Relaxed point defects in Be4WN4 (R3m)

Each is one defect in a periodic cell, named by the atoms that it adds and removes. Nearby atoms may have rearranged, and its site needn't be the most stable one. Unless it was free, the lattice is the bulk crystal's, which may come from another functional.

N in place of one Be atom (Be47N49W12, charge +1), loosely relaxed in r2SCAN:
108
Lattice="-8.5371 4.9289 0 0 9.8578 0 -1.4228 -0.8215 -9.8781" pbc="T T T"
N -9.952 4.112 -9.863
N -7.111 4.107 -9.877
N -4.268 4.109 -9.865
N -1.427 4.111 -9.868
N -5.69 6.574 -9.868
N -7.116 9.039 -9.864
N -8.537 11.497 -9.877
N -5.689 11.498 -9.867
N -2.856 6.549 -9.843
N -4.289 9.04 -9.845
W -4.272 2.469 -8.63
W -1.424 2.466 -8.639
W -8.536 4.936 -8.643
W -5.688 4.928 -8.628
W -2.848 4.917 -8.612
W -7.118 7.394 -8.629
W -4.275 7.394 -8.622
W -1.424 7.388 -8.645
W -8.545 9.86 -8.626
W -5.698 9.86 -8.616
W -2.85 9.855 -8.639
W -7.116 12.32 -8.636
N -2.846 1.636 -7.214
N -7.123 4.113 -7.215
N -4.274 4.106 -7.195
N -1.425 4.103 -7.202
N -8.541 6.569 -7.213
N -5.694 6.575 -7.204
N -2.843 6.578 -7.203
N -7.122 9.04 -7.197
N -4.265 9.043 -7.199
N -1.424 9.04 -7.242
N -8.547 11.511 -7.212
N -5.7 11.508 -7.203
Be -1.424 0.81 -6.521
Be -2.836 8.223 -6.514
Be -8.55 13.155 -6.521
Be -5.716 3.299 -6.436
Be -2.85 3.26 -6.434
Be -1.428 5.748 -6.432
Be -7.113 5.755 -6.434
Be -4.256 5.761 -6.432
Be -8.542 8.194 -6.435
Be -5.681 8.226 -6.432
Be -7.142 10.695 -6.434
Be -4.277 10.684 -6.432
N -1.424 0.632 -4.844
N -2.839 3.239 -4.801
N -5.74 3.299 -4.801
N -1.427 5.738 -4.793
N -7.108 5.757 -4.794
N -4.24 5.783 -4.799
N -8.552 8.172 -4.801
N -5.651 8.228 -4.799
N -2.686 8.31 -4.837
N -7.154 10.714 -4.8
N -4.284 10.687 -4.793
N -8.705 13.242 -4.844
Be -4.272 4.108 -4.668
Be -1.428 4.089 -4.671
Be -5.68 6.582 -4.662
Be -7.118 9.038 -4.667
N -1.426 9.037 -4.674
Be -5.712 11.51 -4.67
Be -2.866 1.591 -4.59
Be -7.153 4.148 -4.588
Be -8.524 6.524 -4.588
Be -2.797 6.583 -4.593
Be -4.237 9.078 -4.594
Be -8.595 11.514 -4.59
Be -5.701 3.284 -3.118
Be -2.848 3.28 -3.117
Be -1.429 5.729 -3.092
Be -7.102 5.76 -3.095
Be -4.267 5.755 -3.116
Be -8.546 8.21 -3.117
Be -5.689 8.217 -3.116
Be -7.122 10.683 -3.117
Be -4.292 10.688 -3.092
Be -1.431 0.741 -3.029
Be -2.786 8.252 -3.027
Be -8.612 13.179 -3.029
N -2.843 1.627 -2.47
N -7.136 4.106 -2.474
N -8.551 6.556 -2.474
N -2.843 6.584 -2.466
N -4.259 9.036 -2.465
N -8.552 11.514 -2.47
N -4.272 4.106 -2.449
N -1.428 4.102 -2.433
N -5.692 6.574 -2.437
N -7.12 9.037 -2.449
N -5.7 11.503 -2.433
N -1.432 9.033 -2.226
Be -4.285 2.471 -1.606
Be -1.429 2.471 -1.619
Be -8.548 4.924 -1.576
Be -5.679 4.935 -1.613
Be -2.85 4.911 -1.604
Be -7.104 7.404 -1.613
Be -4.279 7.389 -1.612
Be -1.432 7.396 -1.562
Be -8.542 9.843 -1.606
Be -5.71 9.866 -1.603
Be -2.849 9.851 -1.564
Be -7.113 12.316 -1.618
N -1.427 2.461 0.001
N -7.114 7.398 0.001

N in place of one Be atom (Be47N49W12, charge -1), loosely relaxed in r2SCAN:
108
Lattice="-8.5371 4.9289 0 0 9.8578 0 -1.4228 -0.8215 -9.8781" pbc="T T T"
N -9.884 4.086 -9.869
N -7.054 4.084 -9.858
N -5.647 6.55 -9.87
N -8.479 6.569 -9.866
N -9.902 9.025 -9.866
N -8.489 11.479 -9.865
N -5.662 11.452 -9.865
N -7.06 9.038 -9.843
N -4.199 9.033 -9.845
W -4.228 2.422 -8.658
W -4.196 7.36 -8.667
W -1.368 2.456 -8.64
W -8.465 4.918 -8.629
W -5.625 4.908 -8.606
W -2.819 4.885 -8.642
W -7.058 7.397 -8.622
W -1.379 7.373 -8.609
W -8.494 9.842 -8.609
W -5.636 9.821 -8.581
W -2.732 9.832 -8.615
W -7.071 12.299 -8.627
N -4.234 3.995 -7.268
N -2.796 6.457 -7.33
N -4.039 9.019 -7.254
N -2.797 1.637 -7.222
N -7.056 4.094 -7.208
N -1.386 4.085 -7.21
N -8.478 6.58 -7.207
N -5.656 6.593 -7.212
N -7.054 9.011 -7.156
N -1.287 9.068 -7.224
N -8.496 11.477 -7.199
N -5.654 11.473 -7.203
Be -1.382 0.868 -6.489
Be -5.655 3.295 -6.466
Be -2.838 3.306 -6.473
Be -4.221 10.759 -6.456
Be -8.49 13.111 -6.486
Be -7.04 5.734 -6.419
Be -1.488 5.779 -6.44
Be -8.531 8.215 -6.42
Be -7.095 10.644 -6.413
Be -4.13 6.532 -6.263
Be -5.8 8.079 -6.195
N -3.981 8.226 -6.023
Be -1.475 9.027 -5.134
N -1.443 0.814 -4.857
Be -4.281 4.186 -4.874
N -2.913 8.238 -4.908
N -8.579 13.143 -4.85
N -5.695 3.311 -4.825
N -2.881 3.301 -4.832
N -7.136 5.732 -4.785
N -4.273 5.822 -4.774
N -1.434 5.754 -4.799
N -8.596 8.211 -4.782
N -7.13 10.692 -4.781
N -4.3 10.685 -4.82
Be -2.859 1.646 -4.691
Be -7.141 4.095 -4.687
Be -1.461 4.113 -4.688
Be -8.556 6.562 -4.675
Be -4.474 9.058 -4.686
Be -8.554 11.506 -4.697
Be -5.707 11.524 -4.667
N -5.883 8.19 -4.597
Be -2.821 6.58 -4.489
Be -7.218 9.058 -4.515
Be -5.743 6.555 -4.44
Be -1.449 0.746 -3.171
Be -8.618 13.17 -3.169
Be -5.675 3.315 -3.136
Be -2.898 3.292 -3.148
Be -7.173 5.705 -3.095
Be -4.261 5.723 -3.099
Be -1.395 5.737 -3.105
Be -8.607 8.195 -3.094
Be -2.919 8.321 -3.098
Be -7.132 10.727 -3.095
Be -4.275 10.689 -3.117
Be -5.766 8.234 -3.005
N -2.86 1.638 -2.464
N -2.852 6.617 -2.52
N -7.143 4.096 -2.449
N -4.276 4.108 -2.399
N -1.456 4.104 -2.435
N -5.715 6.544 -2.428
N -8.564 6.553 -2.44
N -1.468 9.037 -2.419
N -7.173 9.059 -2.396
N -4.3 9.059 -2.38
N -8.553 11.517 -2.445
N -5.697 11.516 -2.445
Be -1.452 2.419 -1.622
Be -4.29 2.464 -1.605
Be -8.565 4.912 -1.602
Be -5.683 4.93 -1.593
Be -2.843 4.851 -1.61
Be -7.159 7.365 -1.593
Be -4.265 7.391 -1.606
Be -1.423 7.407 -1.634
Be -8.518 9.852 -1.596
Be -5.681 9.904 -1.58
Be -2.844 9.879 -1.578
Be -7.141 12.362 -1.614
N -1.363 2.443 -0.003
N -2.82 4.898 -0.004
N -1.37 7.36 -0.016

N in place of one Be atom (Be47N49W12, charge +2, atomic moments summing to 0.8 μB), loosely relaxed in r2SCAN:
108
Lattice="-8.5371 4.9289 0 0 9.8578 0 -1.4228 -0.8215 -9.8781" pbc="T T T"
N -9.956 4.112 -9.871
N -7.109 4.106 -9.875
N -4.27 4.111 -9.857
N -1.427 4.114 -9.865
N -8.539 6.582 -9.875
N -5.694 6.575 -9.866
N -2.855 6.554 -9.855
N -7.115 9.037 -9.857
N -4.291 9.041 -9.854
N -8.535 11.496 -9.877
N -5.687 11.499 -9.864
W -8.533 4.934 -8.651
W -1.424 7.381 -8.652
W -4.271 2.46 -8.622
W -1.43 2.466 -8.637
W -5.696 4.931 -8.624
W -2.844 4.928 -8.614
W -7.119 7.39 -8.622
W -4.276 7.387 -8.63
W -8.549 9.86 -8.622
W -5.696 9.863 -8.614
W -2.855 9.866 -8.648
W -7.116 12.321 -8.639
N -1.425 9.037 -7.258
N -2.839 1.631 -7.211
N -7.131 4.107 -7.212
N -4.273 4.106 -7.197
N -1.424 4.104 -7.203
N -8.549 6.561 -7.212
N -5.694 6.573 -7.205
N -2.841 6.586 -7.207
N -7.12 9.037 -7.198
N -4.256 9.036 -7.208
N -8.545 11.516 -7.212
N -5.697 11.505 -7.204
Be -1.425 0.818 -6.55
Be -2.846 8.217 -6.547
Be -8.542 13.147 -6.55
Be -5.716 3.299 -6.437
Be -2.852 3.26 -6.436
Be -1.426 5.746 -6.434
Be -7.114 5.753 -6.434
Be -4.254 5.76 -6.436
Be -8.541 8.191 -6.437
Be -5.678 8.226 -6.436
Be -7.142 10.691 -6.436
Be -4.276 10.681 -6.434
N -1.427 0.587 -4.818
N -2.84 3.234 -4.8
N -5.744 3.303 -4.8
N -1.427 5.726 -4.791
N -7.098 5.763 -4.792
N -4.233 5.785 -4.8
N -8.551 8.164 -4.8
N -5.646 8.232 -4.8
N -2.649 8.331 -4.816
N -1.427 9.036 -4.776
N -7.158 10.714 -4.8
N -4.293 10.691 -4.791
N -8.744 13.261 -4.818
Be -4.272 4.108 -4.679
Be -1.427 4.079 -4.686
Be -5.671 6.586 -4.677
Be -7.118 9.037 -4.679
Be -5.721 11.515 -4.686
Be -2.889 1.597 -4.564
Be -7.138 4.164 -4.562
Be -8.502 6.527 -4.562
Be -2.79 6.562 -4.572
Be -4.252 9.093 -4.572
Be -8.601 11.49 -4.564
Be -5.692 3.28 -3.118
Be -2.849 3.292 -3.117
Be -1.43 5.711 -3.088
Be -7.085 5.77 -3.09
Be -4.274 5.751 -3.117
Be -8.545 8.221 -3.118
Be -5.696 8.214 -3.117
Be -7.113 10.677 -3.117
Be -4.308 10.697 -3.088
Be -1.431 0.772 -2.984
Be -2.811 8.238 -2.983
Be -8.586 13.166 -2.984
N -2.842 1.629 -2.479
N -7.135 4.106 -2.483
N -8.552 6.559 -2.483
N -2.844 6.586 -2.473
N -4.258 9.035 -2.473
N -8.549 11.515 -2.48
N -4.272 4.107 -2.443
N -1.428 4.104 -2.423
N -5.691 6.575 -2.428
N -7.119 9.038 -2.443
N -5.699 11.502 -2.423
N -1.43 9.035 -2.306
Be -4.288 2.479 -1.6
Be -1.429 2.499 -1.612
Be -8.527 4.937 -1.585
Be -5.67 4.935 -1.607
Be -2.856 4.906 -1.594
Be -7.101 7.414 -1.607
Be -4.303 7.376 -1.604
Be -1.431 7.374 -1.573
Be -8.537 9.837 -1.6
Be -5.719 9.865 -1.594
Be -2.869 9.864 -1.572
Be -7.09 12.303 -1.612
N -1.43 2.47 0

N in place of one Be atom (Be47N49W12, charge -2, atomic moments summing to 0.8 μB), loosely relaxed in r2SCAN:
108
Lattice="-8.5371 4.9289 0 0 9.8578 0 -1.4228 -0.8215 -9.8781" pbc="T T T"
N -2.843 1.618 -9.876
N -7.102 4.114 -9.859
N -4.289 4.087 -9.872
N -1.422 4.083 -9.875
N -5.693 6.559 -9.857
N -2.847 6.554 -9.864
N -1.422 9.037 -9.857
N -8.553 11.507 -9.869
W -4.282 2.438 -8.652
W -5.749 9.881 -8.715
W -1.429 2.443 -8.636
W -8.527 4.936 -8.641
W -5.673 4.929 -8.593
W -2.868 4.884 -8.642
W -7.124 7.4 -8.639
W -4.269 7.399 -8.627
W -1.443 7.398 -8.611
W -2.866 9.833 -8.614
W -8.566 9.862 -8.629
W -7.133 12.331 -8.631
N -4.449 9.132 -7.39
N -4.267 3.996 -7.256
N -2.814 6.456 -7.339
N -1.355 9.071 -7.271
N -2.855 1.609 -7.206
N -7.11 4.118 -7.197
N -1.432 4.084 -7.208
N -8.531 6.575 -7.208
N -5.697 6.628 -7.212
N -7.15 9.053 -7.228
N -8.556 11.502 -7.193
N -5.724 11.492 -7.234
Be -1.472 0.722 -6.457
Be -5.681 3.281 -6.494
Be -2.864 3.271 -6.488
Be -7.057 5.772 -6.46
Be -8.549 8.206 -6.467
Be -5.723 8.263 -6.479
Be -4.269 10.615 -6.492
Be -7.124 10.679 -6.465
Be -8.615 13.159 -6.453
Be -1.493 5.775 -6.432
Be -3.9 6.658 -6.129
N -3.443 8.148 -5.598
Be -4.259 4.182 -4.932
N -1.433 0.802 -4.81
N -5.672 3.311 -4.848
N -2.859 3.291 -4.839
Be -7.096 4.108 -4.772
N -7.107 5.745 -4.814
N -1.386 5.702 -4.776
N -8.554 8.191 -4.82
N -5.771 8.228 -4.793
Be -4.387 9.105 -4.798
N -7.113 10.689 -4.817
N -4.282 10.703 -4.825
N -8.506 13.142 -4.803
Be -2.852 1.645 -4.712
Be -1.427 4.077 -4.734
N -4.225 5.803 -4.747
Be -8.539 6.552 -4.744
Be -8.532 11.499 -4.721
Be -5.694 11.526 -4.701
Be -5.694 6.576 -4.647
Be -7.162 9.047 -4.639
Be -1.358 9.041 -4.584
N -2.635 8.07 -4.498
Be -2.743 6.473 -4.283
Be -5.663 3.318 -3.161
Be -2.883 3.303 -3.151
Be -1.418 0.837 -3.115
Be -7.13 5.724 -3.121
Be -4.31 5.7 -3.088
Be -1.316 5.666 -3.071
Be -8.558 8.18 -3.131
Be -5.701 8.223 -3.121
Be -7.107 10.699 -3.128
Be -4.272 10.679 -3.132
Be -8.494 13.135 -3.107
Be -2.857 8.26 -2.939
N -2.853 1.644 -2.457
N -7.127 9.034 -2.464
N -5.69 11.506 -2.466
N -7.1 4.1 -2.425
N -4.278 4.099 -2.409
N -1.415 4.074 -2.426
N -2.823 6.51 -2.406
N -8.537 6.562 -2.439
N -5.703 6.569 -2.435
N -4.289 9.038 -2.389
N -1.388 9.048 -2.396
N -8.514 11.489 -2.419
Be -4.289 2.493 -1.632
Be -1.431 2.477 -1.61
Be -8.557 4.92 -1.588
Be -5.704 4.895 -1.588
Be -2.854 4.919 -1.599
Be -7.127 7.37 -1.618
Be -4.323 7.367 -1.583
Be -1.376 7.355 -1.591
Be -8.483 9.814 -1.596
Be -5.688 9.851 -1.623
Be -2.85 9.92 -1.597
Be -7.086 12.324 -1.605
N -4.299 2.494 -0.028
N -7.117 7.394 -0.006
N -5.748 9.852 -0.024
N -2.859 9.861 -0.009

N in place of one W atom (Be48N49W11, charge -1), loosely relaxed in r2SCAN:
108
Lattice="-8.5371 4.9289 0 0 9.8578 0 -1.4228 -0.8215 -9.8781" pbc="T T T"
N -3.043 6.566 -9.854
N -5.702 1.667 -9.845
N -2.842 1.67 -9.847
N -7.106 4.12 -9.839
N -4.273 4.101 -9.844
N -1.433 4.122 -9.843
N -8.507 6.583 -9.837
N -5.501 6.562 -9.843
N -7.096 9.014 -9.846
N -1.449 9.022 -9.848
N -4.27 9.155 -9.817
N -8.574 11.509 -9.848
N -4.272 6.719 -9.152
W -4.276 2.478 -8.606
W -1.412 2.473 -8.619
W -8.547 4.925 -8.616
W -5.69 4.934 -8.574
W -2.852 4.936 -8.585
W -7.077 7.405 -8.591
W -1.453 7.402 -8.6
W -8.528 9.853 -8.618
W -5.649 9.865 -8.613
W -2.89 9.867 -8.612
W -7.128 12.329 -8.622
N -2.837 1.68 -7.19
N -7.133 4.095 -7.202
N -4.268 4.117 -7.196
N -1.409 4.093 -7.209
N -8.549 6.569 -7.205
N -7.125 9.034 -7.217
N -1.415 9.033 -7.219
N -8.53 11.497 -7.209
N -5.707 11.535 -7.187
N -5.794 6.507 -7.079
N -2.744 6.505 -7.097
N -4.27 9.142 -7.126
Be -4.266 5.895 -6.499
Be -2.968 8.146 -6.54
Be -5.579 8.156 -6.534
Be -1.444 0.833 -6.429
Be -5.716 3.276 -6.41
Be -2.831 3.284 -6.416
Be -7.126 5.755 -6.396
Be -1.424 5.756 -6.402
Be -8.537 8.195 -6.422
Be -7.099 10.687 -6.427
Be -4.274 10.682 -6.405
Be -8.547 13.129 -6.426
N -1.436 0.818 -4.791
N -5.698 3.296 -4.781
N -2.848 3.297 -4.785
N -7.135 5.741 -4.757
N -1.406 5.74 -4.768
N -4.273 5.763 -4.822
Be -5.711 6.566 -4.848
Be -2.834 6.567 -4.809
N -8.533 8.207 -4.788
N -5.685 8.213 -4.832
N -2.858 8.214 -4.842
Be -4.273 9.052 -4.831
N -7.111 10.676 -4.788
N -4.271 10.699 -4.767
N -8.549 13.138 -4.79
Be -4.273 4.131 -4.717
Be -7.099 9.025 -4.718
Be -1.446 9.027 -4.736
Be -2.853 1.654 -4.631
Be -7.128 4.108 -4.609
Be -1.415 4.105 -4.613
Be -8.548 6.563 -4.608
Be -8.534 11.493 -4.631
Be -5.692 11.509 -4.611
Be -2.882 8.216 -3.157
Be -1.447 0.795 -3.094
Be -5.68 3.304 -3.091
Be -2.867 3.302 -3.096
Be -7.088 5.769 -3.089
Be -4.275 5.785 -3.144
Be -1.455 5.761 -3.106
Be -8.517 8.219 -3.094
Be -5.66 8.195 -3.139
Be -4.261 10.645 -3.094
Be -7.113 10.655 -3.093
Be -8.571 13.15 -3.096
N -2.851 1.646 -2.418
N -7.12 4.109 -2.421
N -4.273 4.119 -2.409
N -1.428 4.11 -2.429
N -8.541 6.572 -2.422
N -5.676 6.584 -2.367
N -2.858 6.575 -2.42
N -7.112 9.034 -2.408
N -4.266 9.023 -2.386
N -1.442 9.028 -2.407
N -8.555 11.508 -2.41
N -5.699 11.498 -2.422
Be -4.273 2.45 -1.594
Be -1.428 2.462 -1.601
Be -8.538 4.937 -1.596
Be -2.873 4.935 -1.594
Be -5.662 4.953 -1.587
Be -7.08 7.414 -1.588
Be -4.238 7.385 -1.615
Be -1.488 7.395 -1.629
Be -5.686 9.829 -1.593
Be -2.854 9.814 -1.557
Be -8.562 9.869 -1.594
Be -7.129 12.327 -1.604

N in place of one W atom (Be48N49W11, charge -3), loosely relaxed in r2SCAN:
108
Lattice="-8.5371 4.9289 0 0 9.8578 0 -1.4228 -0.8215 -9.8781" pbc="T T T"
N -2.852 1.612 -9.867
N -9.944 4.118 -9.856
N -7.087 4.125 -9.856
N -1.449 4.132 -9.864
N -8.512 6.588 -9.854
N -8.564 11.512 -9.868
N -5.685 11.469 -9.863
N -4.273 4.101 -9.845
N -5.509 6.679 -9.797
N -3.026 6.681 -9.813
N -4.265 8.819 -9.814
N -7.126 9.041 -9.845
N -4.268 7.391 -9.35
W -4.268 2.443 -8.627
W -1.427 2.469 -8.627
W -8.514 4.937 -8.627
W -5.654 4.943 -8.574
W -2.881 4.941 -8.582
W -7.086 7.423 -8.574
W -1.447 7.423 -8.586
W -5.698 9.819 -8.583
W -2.836 9.821 -8.583
W -8.559 9.868 -8.625
W -7.116 12.328 -8.626
N -2.839 1.661 -7.183
N -7.121 4.094 -7.182
N -4.266 4.067 -7.201
N -1.413 4.093 -7.184
N -8.554 6.573 -7.183
N -7.15 9.061 -7.202
N -1.383 9.06 -7.202
N -8.519 11.499 -7.183
N -5.7 11.517 -7.185
N -2.767 6.528 -7.06
N -4.269 9.127 -7.059
N -5.771 6.527 -7.044
Be -2.978 8.139 -6.556
Be -4.266 5.895 -6.549
Be -5.567 8.147 -6.55
Be -1.422 0.839 -6.438
Be -5.706 3.281 -6.431
Be -2.832 3.286 -6.435
Be -7.125 5.746 -6.416
Be -1.42 5.745 -6.423
Be -8.55 8.205 -6.431
Be -7.108 10.693 -6.435
Be -4.272 10.686 -6.424
Be -8.521 13.137 -6.438
Be -5.708 6.564 -4.945
Be -2.83 6.564 -4.923
Be -4.269 9.055 -4.924
N -1.433 0.818 -4.792
N -5.693 3.296 -4.787
N -2.845 3.293 -4.787
N -7.132 5.742 -4.766
N -1.405 5.741 -4.773
N -4.268 5.76 -4.836
N -8.53 8.21 -4.787
N -5.684 8.212 -4.836
N -2.853 8.212 -4.842
Be -1.444 9.025 -4.761
N -7.108 10.678 -4.787
N -4.268 10.701 -4.773
N -8.546 13.138 -4.792
Be -2.85 1.65 -4.653
Be -4.269 4.132 -4.733
Be -7.094 9.025 -4.734
Be -8.534 11.495 -4.654
Be -7.124 4.108 -4.613
Be -1.414 4.108 -4.613
Be -8.542 6.564 -4.613
Be -5.688 11.51 -4.613
Be -4.268 5.812 -3.153
Be -5.639 8.187 -3.153
Be -2.889 8.191 -3.158
Be -1.44 0.788 -3.102
Be -5.673 3.307 -3.099
Be -2.866 3.302 -3.098
Be -7.07 5.777 -3.102
Be -1.467 5.784 -3.107
Be -8.511 8.222 -3.099
Be -4.262 10.626 -3.108
Be -7.111 10.655 -3.098
Be -8.575 13.147 -3.102
N -2.847 1.626 -2.413
N -7.112 4.111 -2.441
N -4.267 4.114 -2.417
N -1.428 4.107 -2.441
N -8.534 6.573 -2.44
N -5.67 6.586 -2.362
N -2.856 6.578 -2.386
N -7.109 9.036 -2.417
N -4.27 9.026 -2.386
N -1.431 9.032 -2.415
N -8.552 11.509 -2.413
N -5.695 11.499 -2.44
Be -4.271 2.433 -1.597
Be -1.422 2.453 -1.605
Be -8.515 4.943 -1.596
Be -2.878 4.947 -1.585
Be -5.647 4.956 -1.589
Be -7.07 7.42 -1.587
Be -4.253 7.403 -1.56
Be -1.47 7.416 -1.58
Be -5.693 9.822 -1.585
Be -2.85 9.807 -1.58
Be -8.567 9.873 -1.598
Be -7.124 12.33 -1.605

N in place of one W atom (Be48N49W11, charge -5), loosely relaxed in r2SCAN:
108
Lattice="-8.5371 4.9289 0 0 9.8578 0 -1.4228 -0.8215 -9.8781" pbc="T T T"
N -5.679 1.646 -9.86
N -2.844 1.644 -9.862
N -9.948 9.043 -9.857
N -1.45 9.021 -9.865
N -8.534 11.499 -9.861
N -2.785 6.535 -9.818
N -4.268 9.112 -9.812
W -5.704 4.94 -8.843
W -7.108 7.373 -8.842
W -2.842 4.985 -8.653
W -5.641 9.83 -8.652
W -4.256 2.476 -8.62
W -1.425 2.461 -8.622
W -8.549 4.923 -8.642
W -1.46 7.393 -8.602
W -2.866 9.826 -8.598
W -8.514 9.86 -8.619
W -7.116 12.316 -8.621
N -5.568 6.64 -7.906
N -2.831 1.677 -7.167
N -4.265 4.143 -7.201
N -1.394 4.097 -7.192
N -7.065 4.157 -7.222
N -8.468 6.587 -7.221
N -7.079 9.017 -7.201
N -8.499 11.493 -7.164
N -5.683 11.527 -7.193
N -2.772 6.505 -7.077
N -4.287 9.129 -7.068
N -1.354 9.074 -7.137
Be -3.073 8.077 -6.563
Be -1.386 0.858 -6.486
Be -2.847 3.334 -6.471
Be -5.667 3.379 -6.476
N -5.618 6.611 -6.543
Be -8.442 8.186 -6.476
Be -7.068 10.65 -6.471
Be -8.485 13.157 -6.487
Be -4.194 5.776 -6.358
Be -1.431 5.756 -6.439
Be -5.635 8.26 -6.36
Be -4.263 10.672 -6.441
Be -7.073 5.77 -6.341
Be -1.437 9.026 -4.996
N -1.425 0.819 -4.823
Be -2.827 1.664 -4.755
N -5.683 3.306 -4.798
N -2.82 3.299 -4.807
N -1.372 5.745 -4.782
Be -5.667 6.584 -4.824
N -8.513 8.21 -4.798
N -2.847 8.212 -4.841
Be -4.248 9.076 -4.774
N -7.089 10.692 -4.807
N -4.246 10.724 -4.783
Be -8.508 11.504 -4.768
N -8.538 13.141 -4.823
Be -1.39 4.11 -4.694
N -7.152 5.727 -4.722
N -4.197 5.727 -4.697
Be -2.801 6.568 -4.737
N -5.673 8.286 -4.698
Be -5.671 11.524 -4.688
Be -7.123 4.102 -4.593
Be -4.247 4.112 -4.623
Be -8.545 6.564 -4.595
Be -7.097 9.05 -4.62
Be -2.805 8.243 -3.165
Be -1.462 0.77 -3.126
Be -5.684 3.271 -3.108
Be -2.82 3.273 -3.119
Be -7.103 5.755 -3.111
Be -4.259 5.759 -3.098
Be -1.392 5.787 -3.114
Be -8.546 8.227 -3.108
Be -5.672 8.22 -3.1
Be -7.114 10.707 -3.119
Be -4.22 10.679 -3.115
Be -8.601 13.132 -3.127
N -7.13 4.084 -2.464
N -8.564 6.568 -2.464
N -5.68 11.507 -2.451
N -2.834 1.658 -2.431
N -4.26 4.091 -2.434
N -1.41 4.112 -2.448
N -5.722 6.552 -2.444
N -2.815 6.587 -2.424
N -1.433 9.03 -2.382
N -7.123 9.051 -2.436
N -4.237 9.053 -2.416
N -8.518 11.501 -2.426
Be -4.237 7.411 -1.701
Be -1.424 2.426 -1.595
Be -4.247 2.463 -1.595
Be -8.567 4.91 -1.594
Be -5.703 4.939 -1.628
Be -2.807 4.927 -1.635
Be -7.108 7.376 -1.63
Be -8.525 9.875 -1.592
Be -5.671 9.89 -1.635
Be -7.148 12.337 -1.594
Be -1.489 7.424 -1.518
Be -2.852 9.779 -1.511
N -4.474 7.272 -0.204
N -5.771 4.845 -0.043
N -2.777 4.919 -0.048
N -7.222 7.365 -0.046
N -5.665 9.92 -0.049

N in place of one W atom (Be48N49W11, charge -7), loosely relaxed in r2SCAN:
108
Lattice="-8.5371 4.9289 0 0 9.8578 0 -1.4228 -0.8215 -9.8781" pbc="T T T"
N -2.841 1.636 -9.869
N -8.54 11.503 -9.87
N -2.785 6.54 -9.805
N -1.448 9.02 -9.846
N -4.256 9.094 -9.799
W -5.649 4.964 -8.791
W -7.037 7.407 -8.794
W -4.266 2.462 -8.634
W -1.415 2.465 -8.631
W -8.538 4.927 -8.629
W -2.84 4.945 -8.635
W -1.484 7.381 -8.606
W -5.675 9.849 -8.633
W -2.884 9.808 -8.602
W -8.527 9.858 -8.633
W -7.115 12.32 -8.629
N -5.362 6.745 -7.917
N -2.835 1.667 -7.18
N -7.093 4.117 -7.2
N -4.269 4.118 -7.185
N -1.384 4.087 -7.178
N -8.523 6.583 -7.2
N -7.107 9.036 -7.178
N -8.51 11.497 -7.178
N -5.689 11.544 -7.173
N -1.357 9.073 -7.09
N -2.784 6.511 -6.984
N -4.295 9.118 -6.978
Be -3.021 8.115 -6.593
Be -1.404 0.87 -6.476
Be -2.843 3.317 -6.474
Be -5.685 3.356 -6.474
Be -1.394 5.742 -6.455
N -5.773 6.552 -6.549
Be -8.461 8.181 -6.472
Be -7.087 10.659 -6.464
Be -4.261 10.707 -6.45
Be -8.485 13.136 -6.477
Be -7.147 5.739 -6.365
Be -4.277 5.787 -6.432
Be -5.69 8.214 -6.399
Be -2.792 6.566 -5.012
Be -1.431 9.031 -5.034
Be -4.244 9.084 -5.006
Be -5.654 6.591 -4.889
N -1.43 0.823 -4.799
N -5.682 3.314 -4.788
N -2.818 3.312 -4.812
N -1.362 5.744 -4.787
N -8.508 8.206 -4.784
N -2.834 8.22 -4.846
N -7.079 10.691 -4.802
N -4.241 10.734 -4.782
N -8.538 13.136 -4.801
Be -2.828 1.676 -4.654
Be -4.246 4.13 -4.682
Be -1.383 4.117 -4.682
N -7.157 5.724 -4.711
N -4.192 5.739 -4.732
N -5.662 8.289 -4.717
Be -8.501 11.5 -4.664
Be -5.662 11.527 -4.67
Be -7.129 4.104 -4.579
Be -8.547 6.558 -4.576
Be -7.085 9.045 -4.622
Be -2.834 8.214 -3.209
Be -1.482 0.756 -3.103
Be -5.669 3.291 -3.102
Be -2.827 3.309 -3.128
Be -7.088 5.762 -3.104
Be -4.235 5.784 -3.133
Be -1.43 5.813 -3.126
Be -8.534 8.224 -3.099
Be -5.635 8.218 -3.123
Be -4.206 10.639 -3.12
Be -7.088 10.695 -3.12
Be -8.617 13.128 -3.106
N -2.833 1.701 -2.489
N -7.128 4.089 -2.451
N -1.409 4.124 -2.458
N -8.491 11.487 -2.477
N -5.669 11.505 -2.458
N -4.257 4.114 -2.434
N -8.559 6.566 -2.448
N -5.708 6.559 -2.432
N -2.821 6.585 -2.396
N -7.106 9.043 -2.444
N -4.237 9.043 -2.389
N -1.444 9.02 -2.358
Be -4.245 7.396 -1.679
Be -4.235 2.449 -1.614
Be -1.434 2.425 -1.601
Be -8.555 4.919 -1.573
Be -2.821 4.938 -1.623
Be -5.664 4.963 -1.609
Be -7.075 7.393 -1.61
Be -8.537 9.891 -1.615
Be -5.664 9.875 -1.625
Be -7.146 12.339 -1.6
Be -1.599 7.463 -1.462
Be -2.868 9.613 -1.443
N -4.429 7.295 -0.178
N -4.263 2.472 -0.01
N -5.745 4.885 -0.023
N -2.791 4.901 -0.041
N -7.169 7.365 -0.023
N -8.523 9.858 -0.012
N -5.681 9.911 -0.043
